Relaxed structures: bilayer YGaI

The layers stand free in vacuum.

One layer alone (2 Ga, 2 I and 2 Y atoms), relaxed in r2SCAN+rVV10:
6
Lattice="4.158 0 0 -2.079 3.6009 0 0 0 34.56" pbc="T T F"
I 2.079 1.2 18.997
Y 0 0 21.003
Ga 0 2.401 22.684
Ga 2.079 1.2 23.348
Y 0 0 25.029
I 0 2.401 27.034
